Relaxed structures: Pnnm CaCl2(110) on C2/c Ta2O5(100)

3 cells of CaCl2(110) on 4 of Ta2O5(100), with [1-1-1] along [010]; the film is strained by −0.9% and −3.4% in the plane and +0.9% along its normal. The learned potential PET-MAD placed the film on the substrate, for up to three pairs of terminations. DFT then relaxed up to 6 Å on each side of the interface, with the rest of the substrate held and the rest of the film rigid, and the same atoms of each slab alone.

The interface (30 Ca, 60 Cl, 120 O and 48 Ta atoms), relaxed in r2SCAN+rVV10:
258
Lattice="-9.6756 0 0 -4.8378 -11.0218 0 0 0 53.76" pbc="T T F"
O -9.824 -8.634 6.739
O -4.986 -8.634 6.739
O -9.538 -5.88 6.74
O -4.701 -5.88 6.74
O -9.824 -3.123 6.739
O -4.986 -3.123 6.739
O -9.538 -0.369 6.74
O -4.7 -0.369 6.74
Ta -10.759 -10.13 7.546
Ta -5.921 -10.13 7.546
Ta -8.602 -7.376 7.548
Ta -3.764 -7.376 7.548
Ta -10.759 -4.619 7.546
Ta -5.921 -4.619 7.546
Ta -8.602 -1.865 7.548
Ta -3.764 -1.865 7.548
O -12.244 -8.903 7.553
O -7.406 -8.903 7.553
O -11.958 -6.146 7.553
O -7.12 -6.146 7.553
O -7.406 -3.392 7.553
O -2.568 -3.392 7.553
O -7.12 -0.635 7.553
O -2.282 -0.635 7.553
O -10.171 -10.036 9.341
O -5.333 -10.036 9.341
O -9.184 -7.285 9.344
O -4.346 -7.285 9.344
O -10.171 -4.525 9.341
O -5.333 -4.525 9.341
O -9.184 -1.774 9.344
O -4.346 -1.774 9.344
O -12.374 -10.913 10.681
O -7.536 -10.913 10.681
O -11.815 -8.158 10.681
O -6.977 -8.158 10.681
O -7.536 -5.402 10.681
O -2.699 -5.402 10.681
O -6.977 -2.647 10.681
O -2.139 -2.647 10.681
Ta -10.869 -9.682 11.075
Ta -6.031 -9.682 11.075
Ta -8.48 -6.927 11.075
Ta -3.643 -6.927 11.075
Ta -10.869 -4.172 11.075
Ta -6.031 -4.172 11.075
Ta -8.48 -1.416 11.075
Ta -3.643 -1.416 11.075
O -9.328 -8.731 11.89
O -4.49 -8.731 11.89
O -10.023 -5.976 11.89
O -5.186 -5.976 11.89
O -9.328 -3.22 11.89
O -4.49 -3.22 11.89
O -5.186 -0.465 11.89
O -0.348 -0.465 11.89
O -11.747 -9.801 12.994
O -6.909 -9.801 12.994
O -12.442 -7.046 12.994
O -7.604 -7.046 12.994
O -6.909 -4.29 12.994
O -2.071 -4.29 12.994
O -7.605 -1.535 12.994
O -2.767 -1.535 12.994
Ta -13.282 -8.834 13.811
Ta -8.444 -8.834 13.811
Ta -10.907 -6.078 13.811
Ta -6.069 -6.078 13.811
Ta -8.444 -3.323 13.811
Ta -3.607 -3.323 13.811
Ta -6.069 -0.568 13.811
Ta -1.231 -0.568 13.811
O -9.402 -10.363 14.196
O -4.565 -10.363 14.196
O -9.949 -7.607 14.196
O -5.111 -7.607 14.196
O -9.402 -4.852 14.196
O -4.565 -4.852 14.196
O -9.949 -2.096 14.196
O -5.111 -2.096 14.196
O -12.554 -8.474 15.542
O -7.717 -8.474 15.542
O -11.635 -5.718 15.542
O -6.797 -5.718 15.542
O -7.717 -2.963 15.542
O -2.879 -2.963 15.542
O -6.797 -0.207 15.542
O -1.959 -0.207 15.542
O -9.949 -9.34 16.887
O -5.111 -9.34 16.887
O -9.402 -6.585 16.887
O -4.565 -6.585 16.887
O -9.949 -3.829 16.887
O -5.111 -3.829 16.887
O -9.402 -1.074 16.887
O -4.565 -1.074 16.887
Ta -10.907 -10.869 17.272
Ta -6.069 -10.869 17.272
Ta -8.444 -8.113 17.272
Ta -3.607 -8.113 17.272
Ta -10.907 -5.358 17.272
Ta -6.069 -5.358 17.272
Ta -8.444 -2.603 17.272
Ta -3.607 -2.603 17.272
O -12.442 -9.902 18.089
O -7.604 -9.902 18.089
O -11.747 -7.146 18.089
O -6.909 -7.146 18.089
O -7.604 -4.391 18.089
O -2.767 -4.391 18.089
O -6.909 -1.635 18.089
O -2.071 -1.635 18.089
O -10.02 -10.961 19.218
O -5.189 -10.975 19.195
O -9.326 -8.222 19.2
O -4.49 -8.204 19.214
O -10.039 -5.451 19.192
O -5.19 -5.468 19.183
O -9.336 -2.706 19.197
O -4.49 -2.693 19.181
Ta -3.63 -4.509 19.948
Ta -13.332 -10.014 20.023
Ta -10.874 -7.27 19.986
Ta -6.028 -7.243 20.041
Ta -8.485 -4.492 19.991
Ta -6.02 -1.733 20.032
Ta -1.195 -1.734 20.022
Ta -8.495 -9.994 20.066
O -11.817 -8.793 20.396
O -6.98 -8.772 20.408
O -7.549 -6.027 20.365
O -2.717 -6.041 20.391
O -6.986 -3.258 20.39
O -2.149 -3.272 20.407
O -7.528 -0.517 20.398
O -2.697 -0.506 20.411
O -4.49 -4.128 21.616
O -4.379 -9.688 21.741
O -10.128 -6.931 21.696
O -10.134 -1.39 21.738
O -9.14 -9.648 21.83
O -5.46 -6.825 21.819
O -9.119 -4.197 21.764
O -5.322 -1.403 21.784
O -11.856 -5.152 23.093
O -12.303 -7.996 23.22
O -2.587 -2.456 23.2
O -11.928 -10.803 23.27
O -7.084 -10.716 23.326
Ta -3.701 -4 23.295
Ta -10.87 -6.765 23.423
O -7.368 -2.566 23.442
Ta -13.389 -9.559 23.537
Ta -1.148 -1.242 23.517
O -7.494 -7.866 23.55
Ta -8.619 -4.049 23.567
Ta -5.956 -1.273 23.57
Ta -8.567 -9.508 23.661
Ta -5.918 -6.766 23.664
O -7.032 -5.149 24.022
O -5.027 -8.325 24.22
O -9.47 -5.674 24.224
O -4.53 -5.47 24.24
O -9.868 -2.854 24.26
O -4.906 -2.832 24.294
O -9.918 -8.256 24.354
O -9.494 -0.082 24.378
O -4.701 -0.021 24.451
Cl -12.494 -9.378 25.895
Cl -11.728 -6.035 25.928
Ca -5.939 -4.117 25.916
Cl -2.01 -1.412 25.967
Cl -7.564 -9.415 26.104
Ca -8.887 -7.014 26.169
Cl -6.894 -1.442 26.215
Cl -5.934 -6.708 26.615
Ca -9.375 -0.241 26.8
Cl -8.584 -4.362 26.862
Ca -4.569 -0.158 27.085
Ca -11.222 -3.734 27.427
Cl -4.147 -3.001 27.508
Ca -12.982 -7.55 27.783
Cl -10.297 -8.543 27.945
Cl -10.176 -1.856 28.943
Cl -4.36 -9.608 28.999
Cl -2.548 -5.47 29.186
Cl -4.293 -0.4 29.823
Cl -7.474 -7.789 29.991
Cl -6.037 -4.06 30.013
Cl -10.962 -8.391 31.402
Cl -9.349 -4.717 31.402
Cl -7.737 -1.043 31.402
Ca -13.378 -9.519 31.761
Ca -8.539 -9.516 31.762
Ca -11.766 -5.845 31.761
Ca -6.926 -5.842 31.762
Ca -10.153 -2.171 31.761
Ca -5.314 -2.168 31.762
Cl -6.119 -10.646 32.126
Cl -4.507 -6.972 32.126
Cl -2.894 -3.298 32.126
Cl -7.98 -7.565 33.577
Cl -6.368 -3.891 33.577
Cl -4.755 -0.217 33.577
Cl -12.962 -9.705 34.466
Cl -11.35 -6.031 34.466
Cl -9.737 -2.357 34.466
Cl -6.76 -10.305 35.922
Cl -5.147 -6.632 35.922
Cl -3.535 -2.958 35.922
Ca -12.4 -7.756 36.281
Ca -7.564 -7.76 36.281
Ca -10.788 -4.082 36.281
Ca -5.951 -4.086 36.281
Ca -9.175 -0.408 36.281
Ca -4.339 -0.412 36.281
Cl -9.98 -8.887 36.645
Cl -8.368 -5.213 36.645
Cl -6.755 -1.539 36.645
Cl -13.454 -9.48 38.096
Cl -11.841 -5.806 38.096
Cl -10.229 -2.132 38.096
Cl -7.148 -7.946 38.986
Cl -5.535 -4.272 38.986
Cl -3.922 -0.598 38.986
Cl -10.621 -8.546 40.441
Cl -9.009 -4.872 40.441
Cl -7.396 -1.198 40.441
Ca -13.038 -9.674 40.8
Ca -8.198 -9.671 40.8
Ca -11.425 -6 40.8
Ca -6.586 -5.997 40.8
Ca -9.813 -2.326 40.8
Ca -4.973 -2.323 40.8
Cl -5.779 -10.801 41.165
Cl -4.166 -7.128 41.165
Cl -2.553 -3.454 41.165
Cl -7.775 -7.664 42.577
Cl -6.163 -3.99 42.577
Cl -4.55 -0.316 42.577
Cl -12.557 -9.867 43.519
Cl -10.945 -6.193 43.519
Cl -9.332 -2.519 43.519
Cl -6.546 -10.396 44.782
Cl -4.933 -6.722 44.782
Cl -3.321 -3.048 44.782
Ca -7.318 -7.862 45.2
Ca -5.706 -4.188 45.2
Ca -4.093 -0.514 45.2
Ca -12.138 -7.858 45.395
Ca -10.525 -4.184 45.395
Ca -8.912 -0.51 45.395
Cl -9.613 -9.037 46.009
Cl -8.001 -5.364 46.009
Cl -6.388 -1.69 46.009
Cl -13.422 -9.481 47.034
Cl -11.809 -5.807 47.034
Cl -10.197 -2.133 47.034

The strained slab of Pnnm CaCl2(110) alone (30 Ca and 60 Cl atoms), relaxed in r2SCAN+rVV10:
90
Lattice="-9.6756 0 0 -4.8378 -11.0218 0 0 0 35.84" pbc="T T F"
Cl -13.053 -9.634 7.132
Cl -9.857 -2.337 7.146
Cl -10.622 -6.391 7.522
Cl -3.75 -2.909 8.208
Cl -7.152 -9.997 8.284
Cl -5.592 -6.583 8.317
Ca -9.437 -0.282 8.774
Ca -12.636 -7.726 8.88
Ca -10.891 -4.01 8.883
Ca -8.209 -7.494 8.958
Ca -6.027 -4.044 9.091
Ca -4.442 -0.397 9.07
Cl -6.89 -1.493 9.258
Cl -10.31 -9.033 9.664
Cl -8.452 -4.909 9.716
Cl -4.173 -9.361 10.718
Cl -2.548 -5.651 10.675
Cl -0.919 -1.948 10.69
Cl -7.464 -7.806 11.608
Cl -5.64 -4.197 11.711
Cl -4.063 -0.563 11.699
Cl -10.975 -8.39 13.076
Cl -9.363 -4.716 13.076
Cl -7.75 -1.042 13.076
Ca -13.392 -9.518 13.435
Ca -8.553 -9.514 13.436
Ca -11.779 -5.844 13.435
Ca -6.94 -5.84 13.436
Ca -10.167 -2.17 13.435
Ca -5.327 -2.167 13.436
Cl -6.133 -10.645 13.8
Cl -4.52 -6.971 13.8
Cl -2.907 -3.297 13.8
Cl -7.994 -7.564 15.25
Cl -6.381 -3.89 15.25
Cl -4.769 -0.216 15.25
Cl -12.976 -9.704 16.14
Cl -11.363 -6.03 16.14
Cl -9.75 -2.356 16.14
Cl -6.774 -10.304 17.596
Cl -5.161 -6.63 17.596
Cl -3.548 -2.956 17.596
Ca -12.414 -7.755 17.955
Ca -7.577 -7.758 17.954
Ca -10.801 -4.081 17.955
Ca -5.965 -4.085 17.954
Ca -9.188 -0.407 17.955
Ca -4.352 -0.411 17.954
Cl -9.994 -8.886 18.319
Cl -8.381 -5.212 18.319
Cl -6.769 -1.538 18.319
Cl -13.467 -9.479 19.77
Cl -11.855 -5.805 19.77
Cl -10.242 -2.131 19.77
Cl -7.161 -7.944 20.659
Cl -5.549 -4.271 20.659
Cl -3.936 -0.597 20.659
Cl -10.635 -8.545 22.115
Cl -9.022 -4.871 22.115
Cl -7.41 -1.197 22.115
Ca -13.051 -9.673 22.474
Ca -8.212 -9.67 22.474
Ca -11.439 -5.999 22.474
Ca -6.599 -5.996 22.474
Ca -9.826 -2.325 22.474
Ca -4.987 -2.322 22.474
Cl -5.792 -10.8 22.838
Cl -4.179 -7.126 22.838
Cl -2.567 -3.452 22.838
Cl -7.789 -7.663 24.251
Cl -6.176 -3.989 24.251
Cl -4.564 -0.315 24.251
Cl -12.571 -9.866 25.193
Cl -10.958 -6.192 25.193
Cl -9.346 -2.518 25.193
Cl -6.559 -10.395 26.455
Cl -4.947 -6.721 26.455
Cl -3.334 -3.047 26.455
Ca -7.332 -7.861 26.873
Ca -5.719 -4.187 26.873
Ca -4.106 -0.513 26.873
Ca -12.151 -7.857 27.069
Ca -10.539 -4.183 27.069
Ca -8.926 -0.509 27.069
Cl -9.627 -9.036 27.683
Cl -8.014 -5.362 27.683
Cl -6.402 -1.688 27.683
Cl -13.435 -9.48 28.708
Cl -11.823 -5.806 28.708
Cl -10.21 -2.132 28.708
